Relaxed structures from a DFT study of O in place of N at the 180° domain wall on (21-30) in wurtzite AlN

They can include metastable forms and reference structures, such as a clean host or a free molecule. Learned potentials proposed many of the starting structures, and made any amorphous part.

The defect with the wall at one place (Al108N107O, charge +1), relaxed in r2SCAN+rVV10:
216
Lattice="10.0516 0 0 0 8.0474 0 -0.0002 2.8696 26.946" pbc="T T T"
N 2.694 0.238 0.373
Al 4.596 0.247 0.375
N 7.72 0.237 0.372
Al 9.622 0.246 0.375
N 0.18 1.938 0.706
Al 2.083 1.928 0.707
N 5.206 1.938 0.706
Al 7.109 1.928 0.707
N 2.69 5.418 1.377
Al 4.6 5.419 1.381
N 7.716 5.418 1.377
Al 9.625 5.418 1.381
N 0.195 7.131 1.676
Al 2.071 7.126 1.665
N 5.221 7.131 1.675
Al 7.097 7.126 1.666
N 2.705 2.539 2.343
Al 4.586 2.536 2.334
N 7.731 2.538 2.343
Al 9.612 2.535 2.335
N 0.193 4.252 2.676
Al 2.075 4.258 2.666
N 5.219 4.253 2.676
Al 7.101 4.258 2.666
N 2.7 7.709 3.334
Al 4.59 7.71 3.334
N 7.726 7.709 3.335
Al 9.615 7.71 3.334
N 0.188 1.385 3.67
Al 2.079 1.384 3.665
N 5.213 1.386 3.669
Al 7.104 1.384 3.665
N 2.701 4.831 4.334
Al 4.59 4.831 4.33
N 7.727 4.831 4.335
Al 9.616 4.83 4.33
N 0.188 6.555 4.664
Al 2.08 6.557 4.654
N 5.214 6.556 4.662
Al 7.106 6.557 4.655
N 2.701 1.959 5.33
Al 4.591 1.958 5.322
N 7.727 1.959 5.331
Al 9.617 1.957 5.323
N 0.188 3.682 5.663
Al 2.079 3.683 5.652
N 5.214 3.682 5.662
Al 7.104 3.683 5.654
N 2.7 7.131 6.324
Al 4.591 7.132 6.315
N 7.726 7.131 6.326
Al 9.616 7.13 6.316
Al 2.078 0.808 6.647
Al 7.103 0.808 6.648
N 0.187 0.807 6.66
N 5.213 0.808 6.657
N 2.699 4.258 7.321
Al 4.589 4.258 7.311
N 7.725 4.258 7.323
Al 9.614 4.257 7.311
Al 2.078 5.982 7.64
Al 7.102 5.982 7.644
N 0.186 5.981 7.659
N 5.211 5.982 7.654
N 2.697 1.383 8.317
Al 4.588 1.383 8.306
N 7.724 1.383 8.32
Al 9.613 1.382 8.307
Al 2.076 3.107 8.633
N 5.209 3.108 8.648
Al 7.098 3.107 8.635
N 0.184 3.107 8.651
N 2.694 6.558 9.313
Al 4.587 6.56 9.3
N 7.723 6.557 9.319
Al 9.611 6.56 9.301
Al 2.075 8.282 9.633
N 5.208 8.283 9.647
Al 7.098 8.283 9.636
N 0.182 8.283 9.654
N 2.694 3.684 10.305
Al 4.585 3.682 10.295
N 7.717 3.684 10.307
Al 9.602 3.681 10.289
Al 2.075 5.405 10.62
N 5.202 5.409 10.642
Al 7.09 5.405 10.627
N 0.181 5.4 10.657
N 2.69 8.857 11.306
Al 4.586 8.856 11.296
N 7.721 8.859 11.311
Al 9.61 8.862 11.298
Al 2.074 2.534 11.614
N 5.202 2.537 11.636
Al 7.089 2.537 11.621
N 0.181 2.553 11.644
N 2.671 5.979 12.298
Al 4.579 5.987 12.287
N 7.725 5.973 12.307
Al 9.584 6.025 12.25
N 0.178 7.7 12.645
Al 2.073 7.712 12.625
N 5.202 7.703 12.631
Al 7.089 7.708 12.626
N 2.679 3.115 13.287
Al 4.578 3.103 13.292
N 7.732 3.13 13.291
Al 9.584 3.065 13.284
O 0.185 4.833 13.622
Al 2.138 4.83 13.623
N 5.191 4.829 13.623
Al 7.066 4.833 13.628
N 2.705 8.281 14.285
Al 4.583 8.287 14.297
N 7.728 8.288 14.286
Al 9.598 8.303 14.303
Al 2.093 1.944 14.59
N 0.178 1.971 14.585
N 5.194 1.952 14.585
Al 7.099 1.95 14.584
N 7.738 5.427 15.239
N 2.66 5.416 15.26
Al 4.584 5.437 15.265
Al 9.609 5.463 15.303
N 0.191 7.132 15.571
Al 2.094 7.126 15.594
N 5.201 7.123 15.588
Al 7.102 7.121 15.587
N 2.182 2.529 16.335
Al 5.299 2.546 16.346
N 7.204 2.536 16.329
Al 0.286 2.542 16.355
N 9.73 4.24 16.648
Al 2.789 4.218 16.686
N 4.688 4.241 16.662
Al 7.813 4.221 16.672
N 2.185 7.712 17.336
N 7.212 7.712 17.329
Al 0.28 7.717 17.354
Al 5.302 7.716 17.354
Al 2.807 9.42 17.642
N 4.681 9.428 17.635
Al 7.825 9.422 17.634
N 9.704 9.427 17.63
Al 0.291 4.834 18.308
N 2.168 4.834 18.303
Al 5.314 4.834 18.306
N 7.197 4.835 18.292
N 4.682 6.549 18.634
N 9.707 6.548 18.627
Al 2.801 6.553 18.642
Al 7.823 6.556 18.636
Al 0.284 10.004 19.308
N 2.173 10.003 19.293
Al 5.311 10.006 19.309
N 7.2 10.003 19.289
Al 2.796 3.678 19.639
N 4.687 3.682 19.623
Al 7.819 3.679 19.634
N 9.71 3.681 19.618
Al 0.282 7.126 20.303
N 2.171 7.126 20.291
Al 5.309 7.127 20.305
N 7.198 7.126 20.289
Al 2.793 8.852 20.63
N 4.685 8.851 20.62
Al 7.818 8.852 20.628
N 9.71 8.85 20.619
Al 0.28 4.252 21.291
N 2.17 4.254 21.285
Al 5.306 4.253 21.294
N 7.197 4.254 21.282
Al 2.793 5.977 21.627
N 4.683 5.976 21.619
Al 7.819 5.978 21.625
N 9.709 5.975 21.616
Al 0.279 9.425 22.291
N 2.171 9.426 22.284
Al 5.304 9.425 22.292
N 7.197 9.426 22.282
Al 2.794 3.104 22.617
N 4.684 3.104 22.611
Al 7.82 3.104 22.615
N 9.709 3.103 22.609
N 2.171 6.549 23.279
N 7.197 6.549 23.278
Al 0.28 6.55 23.282
Al 5.306 6.551 23.284
Al 2.795 8.272 23.613
N 4.685 8.273 23.612
Al 7.82 8.272 23.612
N 9.71 8.273 23.611
Al 0.283 3.676 24.279
N 2.165 3.682 24.271
Al 5.309 3.676 24.28
N 7.191 3.682 24.27
Al 2.798 5.398 24.613
N 4.679 5.396 24.605
Al 7.824 5.398 24.612
N 9.705 5.395 24.604
Al 0.287 8.855 25.28
N 2.163 8.851 25.271
Al 5.313 8.855 25.281
N 7.189 8.85 25.27
Al 2.785 10.563 25.566
N 4.694 10.564 25.569
Al 7.81 10.563 25.565
N 9.72 10.564 25.568
Al 0.275 6.005 26.24
N 2.178 5.996 26.242
Al 5.301 6.006 26.241
N 7.204 5.996 26.242
Al 2.788 7.688 26.571
N 4.69 7.697 26.574
Al 7.814 7.688 26.571
N 9.716 7.697 26.574

The defect with the wall at one place (Al108N107O, charge +1), relaxed in r2SCAN+rVV10:
216
Lattice="10.0516 0 0 0 8.0474 0 -0.0002 2.8696 26.946" pbc="T T T"
N 2.694 0.237 0.373
Al 4.596 0.247 0.376
N 7.72 0.237 0.373
Al 9.622 0.246 0.375
N 0.181 1.939 0.705
Al 2.084 1.929 0.706
N 5.207 1.939 0.705
Al 7.11 1.929 0.707
N 2.69 5.418 1.377
Al 4.6 5.418 1.381
N 7.716 5.418 1.378
Al 9.626 5.418 1.381
N 0.195 7.131 1.676
Al 2.071 7.126 1.666
N 5.221 7.131 1.676
Al 7.097 7.126 1.666
N 2.705 2.538 2.342
Al 4.586 2.536 2.334
N 7.731 2.538 2.343
Al 9.612 2.535 2.334
N 0.193 4.252 2.676
Al 2.075 4.258 2.666
N 5.219 4.252 2.676
Al 7.101 4.258 2.667
N 2.7 7.708 3.334
Al 4.59 7.71 3.334
N 7.726 7.708 3.336
Al 9.615 7.71 3.335
N 0.188 1.385 3.67
Al 2.079 1.384 3.664
N 5.213 1.386 3.669
Al 7.104 1.384 3.665
N 2.701 4.831 4.335
Al 4.59 4.831 4.33
N 7.727 4.83 4.336
Al 9.616 4.83 4.331
N 0.188 6.555 4.665
Al 2.08 6.557 4.655
N 5.213 6.556 4.663
Al 7.106 6.556 4.656
N 2.7 1.959 5.329
Al 4.591 1.958 5.321
N 7.726 1.959 5.331
Al 9.617 1.957 5.322
N 0.188 3.681 5.664
Al 2.078 3.683 5.653
N 5.213 3.682 5.663
Al 7.104 3.683 5.655
N 2.7 7.131 6.325
Al 4.591 7.131 6.315
N 7.726 7.13 6.327
Al 9.616 7.13 6.317
Al 2.077 0.808 6.646
Al 7.103 0.808 6.648
N 0.187 0.807 6.659
N 5.212 0.808 6.657
N 2.698 4.258 7.322
Al 4.589 4.258 7.312
N 7.724 4.258 7.324
Al 9.614 4.256 7.312
Al 2.077 5.982 7.641
Al 7.101 5.982 7.645
N 0.185 5.98 7.66
N 5.211 5.982 7.654
N 2.696 1.383 8.316
Al 4.588 1.384 8.305
N 7.723 1.383 8.319
Al 9.612 1.382 8.306
Al 2.075 3.107 8.635
Al 7.097 3.106 8.637
N 0.184 3.107 8.653
N 5.208 3.108 8.65
N 2.693 6.557 9.314
Al 4.586 6.559 9.301
N 7.722 6.556 9.321
Al 9.611 6.558 9.303
Al 2.074 8.282 9.631
N 5.207 8.282 9.644
Al 7.097 8.283 9.634
N 0.182 8.282 9.652
N 2.693 3.684 10.308
Al 4.585 3.683 10.297
N 7.716 3.683 10.31
Al 9.601 3.681 10.292
Al 2.073 5.405 10.623
N 5.202 5.409 10.644
Al 7.091 5.405 10.63
N 0.179 5.4 10.661
N 2.689 8.858 11.302
Al 4.583 8.856 11.292
N 7.72 8.858 11.307
Al 9.607 8.86 11.294
N 0.179 2.549 11.646
Al 2.074 2.533 11.618
N 5.201 2.534 11.638
Al 7.089 2.534 11.625
N 2.669 5.983 12.301
Al 4.579 5.987 12.291
N 7.725 5.976 12.313
Al 9.587 6.02 12.26
N 0.178 7.703 12.64
Al 2.071 7.718 12.622
N 5.201 7.706 12.626
Al 7.088 7.713 12.624
N 2.67 3.109 13.292
Al 4.577 3.103 13.289
N 7.725 3.122 13.295
Al 9.586 3.066 13.283
O 0.177 4.834 13.626
Al 2.141 4.831 13.622
N 5.183 4.832 13.626
Al 7.064 4.83 13.621
N 2.699 8.289 14.28
Al 4.583 8.282 14.29
N 7.723 8.291 14.282
Al 9.6 8.292 14.295
N 0.186 1.973 14.614
Al 2.072 1.953 14.632
N 5.209 1.956 14.613
Al 7.087 1.958 14.629
N 2.687 5.405 15.278
Al 4.577 5.415 15.301
N 7.736 5.404 15.268
Al 9.581 5.437 15.354
N 0.183 7.119 15.562
Al 2.095 7.128 15.581
N 5.194 7.121 15.58
Al 7.1 7.125 15.576
N 2.694 2.548 16.252
Al 4.597 2.56 16.259
N 7.717 2.552 16.252
Al 9.613 2.561 16.264
Al 2.093 4.236 16.594
Al 7.1 4.24 16.588
N 0.19 4.253 16.561
N 5.202 4.256 16.582
Al 0.283 7.72 17.341
N 2.181 7.707 17.324
Al 5.304 7.718 17.343
N 7.208 7.705 17.322
Al 2.796 9.398 17.675
N 4.697 9.411 17.66
Al 7.813 9.397 17.672
N 9.72 9.409 17.654
Al 0.279 4.842 18.346
N 2.185 4.84 18.328
Al 5.302 4.844 18.349
N 7.213 4.841 18.326
Al 2.804 6.549 18.633
Al 7.828 6.55 18.631
N 4.679 6.555 18.63
N 9.705 6.553 18.62
Al 0.289 10.003 19.301
N 2.17 10.007 19.296
Al 5.315 10.006 19.303
N 7.196 10.008 19.296
Al 2.8 3.679 19.633
N 4.681 3.675 19.627
Al 7.825 3.68 19.63
N 9.708 3.674 19.62
Al 0.284 7.132 20.299
N 2.173 7.13 20.285
Al 5.311 7.133 20.303
N 7.201 7.131 20.285
Al 2.796 8.853 20.634
N 4.686 8.855 20.623
Al 7.821 8.853 20.633
N 9.712 8.854 20.62
Al 0.283 4.251 21.294
N 2.172 4.252 21.284
Al 5.309 4.252 21.297
N 7.199 4.252 21.283
Al 2.793 5.978 21.621
N 4.685 5.977 21.614
Al 7.819 5.978 21.621
N 9.711 5.976 21.61
Al 0.28 9.425 22.291
N 2.172 9.427 22.285
Al 5.306 9.426 22.293
N 7.198 9.427 22.285
Al 2.795 3.105 22.617
N 4.684 3.105 22.613
Al 7.821 3.105 22.616
N 9.71 3.104 22.61
N 2.172 6.549 23.275
N 7.198 6.549 23.276
Al 0.281 6.551 23.279
Al 5.307 6.551 23.281
Al 2.796 8.272 23.613
N 4.686 8.273 23.612
Al 7.822 8.272 23.613
N 9.711 8.273 23.611
Al 0.284 3.676 24.28
N 2.166 3.682 24.271
Al 5.31 3.677 24.282
N 7.192 3.682 24.271
Al 2.799 5.399 24.611
N 4.68 5.396 24.603
Al 7.825 5.399 24.611
N 9.706 5.396 24.602
Al 0.288 8.855 25.281
N 2.164 8.85 25.271
Al 5.314 8.855 25.281
N 7.19 8.85 25.271
Al 2.785 10.563 25.566
N 4.695 10.564 25.569
Al 7.811 10.563 25.566
N 9.72 10.564 25.569
Al 0.276 6.006 26.239
N 2.179 5.996 26.241
Al 5.302 6.006 26.24
N 7.205 5.996 26.241
Al 2.789 7.688 26.571
N 4.691 7.697 26.574
Al 7.815 7.688 26.572
N 9.716 7.697 26.574
